Relaxed structures from a DFT study of SiHBr3 adsorbed on Si-terminated C54-TiSi2(111)

They can include metastable forms and reference structures, such as a clean host or a free molecule. Learned potentials proposed many of the starting structures, and made any amorphous part.

A slab (Br3HSi49Ti24), relaxed in rev-vdW-DF2 with the first 30 atoms held:
77
Lattice="11.8869 0 0 -3.2621 11.4608 0 0 0 25" pbc="T T F"
Si 0.07 2.651 6
Si 6.014 2.651 6
Si 2.945 6.471 6
Si 8.889 6.471 6
Si -0.123 10.292 6
Si 5.82 10.292 6
Si 3.042 1.896 6.934
Si 8.986 1.896 6.934
Si -0.026 5.716 6.934
Si 5.917 5.716 6.934
Si 2.849 9.536 6.934
Si 8.792 9.536 6.934
Ti 5.072 0.384 7.256
Ti 11.016 0.384 7.256
Ti 2.004 4.204 7.256
Ti 7.947 4.204 7.256
Ti -1.065 8.024 7.256
Ti 4.879 8.024 7.256
Ti -0.968 3.448 8.19
Ti 4.975 3.448 8.19
Ti 1.907 7.269 8.19
Ti 7.85 7.269 8.19
Ti -1.162 11.089 8.19
Ti 4.782 11.089 8.19
Si 1.062 1.936 8.512
Si 7.005 1.936 8.512
Si 3.937 5.757 8.512
Si 9.88 5.757 8.512
Si 0.868 9.577 8.512
Si 6.812 9.577 8.512
Si 3.786 8.869 9.442
Si 3.994 1.213 9.457
Si 9.936 1.209 9.459
Si 0.921 5.025 9.454
Si 6.873 5.027 9.457
Si -2.134 8.857 9.452
Si 2.912 3.448 9.723
Si 8.871 3.457 9.742
Si -0.139 7.278 9.733
Si 5.771 7.274 9.735
Si 2.73 11.107 9.735
Si 8.67 11.094 9.725
Si -0.057 2.702 10.546
Si 5.903 2.688 10.543
Si 8.817 6.545 10.522
Si 2.827 6.554 10.526
Si -0.25 10.349 10.542
Si 5.685 10.327 10.532
Ti 1.989 1.186 11.12
Ti 7.939 1.173 11.147
Ti -1.069 5.011 11.15
Ti 4.845 4.981 11.1
Ti 1.781 8.836 11.118
Ti 7.761 8.836 11.128
Ti 4.928 0.444 11.896
Ti 10.887 0.45 11.888
Ti 1.849 4.248 11.893
Ti 7.815 4.26 11.906
Ti -1.201 8.094 11.887
Ti 4.747 8.081 12.002
Si 3.808 2.737 12.244
Si 6.688 6.526 12.167
Si 9.765 2.745 12.26
Si 0.774 6.587 12.271
Si -2.312 10.397 12.272
Si 3.622 10.378 12.251
Si 0.205 2.598 12.913
Si 6.131 2.637 12.908
Si 3.102 6.293 12.861
Si 9.001 6.447 12.894
Si 0.03 10.232 12.903
Si 5.973 10.299 12.906
H 5.852 7.403 13.333
Si 4.332 8.08 14.577
Br 2.437 8.964 15.496
Br 4.536 6.074 15.698
Br 5.974 9.322 15.71

A slab (Br3HSi49Ti24), relaxed in rev-vdW-DF2 with the first 30 atoms held:
77
Lattice="11.8869 0 0 -3.2621 11.4608 0 0 0 25" pbc="T T F"
Si 0.07 2.651 6
Si 6.014 2.651 6
Si 2.945 6.471 6
Si 8.889 6.471 6
Si -0.123 10.292 6
Si 5.82 10.292 6
Si 3.042 1.896 6.934
Si 8.986 1.896 6.934
Si -0.026 5.716 6.934
Si 5.917 5.716 6.934
Si 2.849 9.536 6.934
Si 8.792 9.536 6.934
Ti 5.072 0.384 7.256
Ti 11.016 0.384 7.256
Ti 2.004 4.204 7.256
Ti 7.947 4.204 7.256
Ti -1.065 8.024 7.256
Ti 4.879 8.024 7.256
Ti -0.968 3.448 8.19
Ti 4.975 3.448 8.19
Ti 1.907 7.269 8.19
Ti 7.85 7.269 8.19
Ti -1.162 11.089 8.19
Ti 4.782 11.089 8.19
Si 1.062 1.936 8.512
Si 7.005 1.936 8.512
Si 3.937 5.757 8.512
Si 9.88 5.757 8.512
Si 0.868 9.577 8.512
Si 6.812 9.577 8.512
Si 3.998 1.211 9.458
Si 9.941 1.21 9.459
Si 0.928 5.031 9.457
Si 6.872 5.031 9.459
Si -2.14 8.852 9.458
Si 3.804 8.851 9.458
Si 2.92 3.453 9.736
Si 8.864 3.452 9.735
Si -0.147 7.272 9.735
Si 5.795 7.273 9.736
Si 2.727 11.092 9.736
Si 8.67 11.094 9.737
Si -0.049 2.702 10.54
Si 5.895 2.702 10.54
Si 2.825 6.522 10.538
Si 8.767 6.523 10.532
Si -0.244 10.345 10.535
Si 5.701 10.342 10.541
Ti 1.993 1.185 11.128
Ti 7.936 1.183 11.128
Ti -1.078 5.004 11.125
Ti 4.867 5.004 11.13
Ti 1.798 8.825 11.126
Ti 7.743 8.824 11.131
Ti 10.867 0.449 11.902
Ti 4.926 0.451 11.899
Ti 1.857 4.27 11.899
Ti 7.8 4.269 11.9
Ti -1.213 8.093 11.895
Ti 4.729 8.09 11.9
Si 3.807 2.751 12.264
Si 9.751 2.752 12.264
Si 0.737 6.572 12.255
Si 6.68 6.572 12.267
Si -2.329 10.395 12.265
Si 3.611 10.391 12.267
Si 0.2 2.607 12.901
Si 6.142 2.607 12.9
Si 3.069 6.43 12.899
Si 9.017 6.424 12.888
Si 5.948 10.246 12.901
Si 0.007 10.25 12.893
Br -0.312 5.451 15.847
Br 1.596 8.539 15.943
Br -2.031 8.641 16.095
Si -0.22 7.502 16.682
H -0.16 7.424 18.158

A slab (Br3HSi49Ti24), relaxed in rev-vdW-DF2 with the first 30 atoms held:
77
Lattice="11.8869 0 0 -3.2621 11.4608 0 0 0 25" pbc="T T F"
Si 0.07 2.651 6
Si 6.014 2.651 6
Si 2.945 6.471 6
Si 8.889 6.471 6
Si -0.123 10.292 6
Si 5.82 10.292 6
Si 3.042 1.896 6.934
Si 8.986 1.896 6.934
Si -0.026 5.716 6.934
Si 5.917 5.716 6.934
Si 2.849 9.536 6.934
Si 8.792 9.536 6.934
Ti 5.072 0.384 7.256
Ti 11.016 0.384 7.256
Ti 2.004 4.204 7.256
Ti 7.947 4.204 7.256
Ti -1.065 8.024 7.256
Ti 4.879 8.024 7.256
Ti -0.968 3.448 8.19
Ti 4.975 3.448 8.19
Ti 1.907 7.269 8.19
Ti 7.85 7.269 8.19
Ti -1.162 11.089 8.19
Ti 4.782 11.089 8.19
Si 1.062 1.936 8.512
Si 7.005 1.936 8.512
Si 3.937 5.757 8.512
Si 9.88 5.757 8.512
Si 0.868 9.577 8.512
Si 6.812 9.577 8.512
Si 6.855 5.049 9.442
Si 3.99 1.205 9.454
Si 9.941 1.207 9.457
Si 0.935 5.037 9.452
Si -2.144 8.85 9.459
Si 3.8 8.853 9.457
Si 2.93 3.458 9.733
Si 8.839 3.453 9.735
Si -0.148 7.273 9.725
Si 5.799 7.287 9.735
Si 2.719 11.088 9.723
Si 8.677 11.098 9.742
Si -0.001 2.725 10.522
Si 5.895 2.734 10.526
Si 2.818 6.529 10.541
Si 8.754 6.508 10.532
Si -0.251 10.342 10.546
Si 5.709 10.328 10.543
Ti 1.999 1.191 11.15
Ti 7.913 1.161 11.1
Ti -1.057 5.015 11.128
Ti 4.849 5.016 11.118
Ti 1.795 8.827 11.12
Ti 7.745 8.814 11.147
Ti 4.918 0.427 11.893
Ti 10.884 0.44 11.906
Ti 1.867 4.274 11.887
Ti -1.194 8.09 11.888
Ti 4.734 8.084 11.896
Ti 7.816 4.261 12.002
Si 9.756 2.705 12.168
Si 3.614 10.378 12.244
Si 3.843 2.767 12.271
Si 0.756 6.577 12.271
Si 6.692 6.559 12.251
Si -2.315 10.386 12.26
Si 6.171 2.473 12.861
Si 0.181 2.627 12.894
Si 3.098 6.412 12.902
Si 9.044 6.477 12.906
Si 0.012 10.238 12.913
Si 5.938 10.278 12.908
H 8.92 3.585 13.335
Si 7.397 4.263 14.575
Br 5.504 5.153 15.497
Br 7.597 2.257 15.7
Br 9.041 5.503 15.709

A slab (Br3HSi49Ti24), relaxed in rev-vdW-DF2 with the first 30 atoms held:
77
Lattice="11.8869 0 0 -3.2621 11.4608 0 0 0 25" pbc="T T F"
Si 0.07 2.651 6
Si 6.014 2.651 6
Si 2.945 6.471 6
Si 8.889 6.471 6
Si -0.123 10.292 6
Si 5.82 10.292 6
Si 3.042 1.896 6.934
Si 8.986 1.896 6.934
Si -0.026 5.716 6.934
Si 5.917 5.716 6.934
Si 2.849 9.536 6.934
Si 8.792 9.536 6.934
Ti 5.072 0.384 7.256
Ti 11.016 0.384 7.256
Ti 2.004 4.204 7.256
Ti 7.947 4.204 7.256
Ti -1.065 8.024 7.256
Ti 4.879 8.024 7.256
Ti -0.968 3.448 8.19
Ti 4.975 3.448 8.19
Ti 1.907 7.269 8.19
Ti 7.85 7.269 8.19
Ti -1.162 11.089 8.19
Ti 4.782 11.089 8.19
Si 1.062 1.936 8.512
Si 7.005 1.936 8.512
Si 3.937 5.757 8.512
Si 9.88 5.757 8.512
Si 0.868 9.577 8.512
Si 6.812 9.577 8.512
Si 3.997 1.21 9.459
Si 9.939 1.213 9.457
Si 0.929 5.031 9.458
Si 6.872 5.032 9.458
Si -2.14 8.851 9.459
Si 3.804 8.852 9.457
Si 2.921 3.453 9.735
Si 8.864 3.453 9.735
Si -0.148 7.273 9.736
Si 5.795 7.273 9.735
Si 2.727 11.093 9.737
Si 8.669 11.094 9.736
Si -0.052 2.702 10.531
Si 5.894 2.703 10.538
Si 2.826 6.523 10.539
Si 8.769 6.523 10.54
Si -0.242 10.345 10.542
Si 5.699 10.343 10.531
Ti 1.991 1.187 11.131
Ti 7.936 1.183 11.127
Ti -1.076 5.004 11.13
Ti 4.867 5.005 11.127
Ti 1.799 8.824 11.127
Ti 7.741 8.826 11.131
Ti 4.924 0.45 11.9
Ti 10.87 0.452 11.905
Ti 1.861 4.274 11.898
Ti 7.797 4.271 11.898
Ti -1.211 8.089 11.902
Ti 4.73 8.09 11.899
Si -2.324 10.391 12.25
Si 3.808 2.753 12.264
Si 9.75 2.752 12.256
Si 0.739 6.572 12.266
Si 6.681 6.572 12.263
Si 3.607 10.393 12.267
Si 0.195 2.626 12.887
Si 6.145 2.605 12.899
Si 3.075 6.429 12.899
Si 9.017 6.428 12.899
Si 0.009 10.247 12.904
Si 5.942 10.245 12.885
Br 11.355 0.354 15.946
Br 7.747 0.784 15.916
Br 9.915 3.691 16.064
Si 9.663 1.582 16.697
H 9.648 1.52 18.175

A slab (Br3HSi49Ti24), relaxed in rev-vdW-DF2 with the first 30 atoms held:
77
Lattice="11.8869 0 0 -3.2621 11.4608 0 0 0 25" pbc="T T F"
Si 0.07 2.651 6
Si 6.014 2.651 6
Si 2.945 6.471 6
Si 8.889 6.471 6
Si -0.123 10.292 6
Si 5.82 10.292 6
Si 3.042 1.896 6.934
Si 8.986 1.896 6.934
Si -0.026 5.716 6.934
Si 5.917 5.716 6.934
Si 2.849 9.536 6.934
Si 8.792 9.536 6.934
Ti 5.072 0.384 7.256
Ti 11.016 0.384 7.256
Ti 2.004 4.204 7.256
Ti 7.947 4.204 7.256
Ti -1.065 8.024 7.256
Ti 4.879 8.024 7.256
Ti -0.968 3.448 8.19
Ti 4.975 3.448 8.19
Ti 1.907 7.269 8.19
Ti 7.85 7.269 8.19
Ti -1.162 11.089 8.19
Ti 4.782 11.089 8.19
Si 1.062 1.936 8.512
Si 7.005 1.936 8.512
Si 3.937 5.757 8.512
Si 9.88 5.757 8.512
Si 0.868 9.577 8.512
Si 6.812 9.577 8.512
Si -2.158 8.869 9.442
Si 3.993 1.209 9.459
Si 9.938 1.212 9.457
Si 0.929 5.027 9.458
Si 6.865 5.025 9.455
Si 3.809 8.857 9.452
Si 8.856 3.448 9.723
Si 2.928 3.457 9.742
Si -0.172 7.274 9.736
Si 5.804 7.278 9.733
Si 2.727 11.094 9.725
Si 8.674 11.107 9.736
Si -0.041 2.687 10.543
Si 5.887 2.702 10.545
Si 2.873 6.545 10.522
Si 8.77 6.554 10.526
Si -0.258 10.327 10.532
Si 5.692 10.349 10.542
Ti 1.995 1.173 11.147
Ti 7.932 1.186 11.12
Ti -1.098 4.981 11.1
Ti 1.817 8.836 11.129
Ti 7.724 8.836 11.119
Ti 4.874 5.011 11.15
Ti 4.944 0.449 11.888
Ti 10.87 0.444 11.896
Ti 7.793 4.248 11.893
Ti 1.871 4.26 11.906
Ti 4.742 8.094 11.887
Ti -1.197 8.081 12.001
Si 9.751 2.737 12.245
Si 0.744 6.526 12.168
Si 3.821 2.745 12.26
Si 6.718 6.587 12.271
Si -2.322 10.379 12.251
Si 3.631 10.397 12.272
Si 0.188 2.636 12.908
Si 6.149 2.598 12.913
Si 9.046 6.293 12.861
Si 3.057 6.446 12.894
Si 5.973 10.232 12.903
Si 0.028 10.3 12.906
H -0.087 7.409 13.332
Si -1.613 8.078 14.578
Br 8.372 8.954 15.493
Br -1.402 6.071 15.696
Br 0.021 9.327 15.715
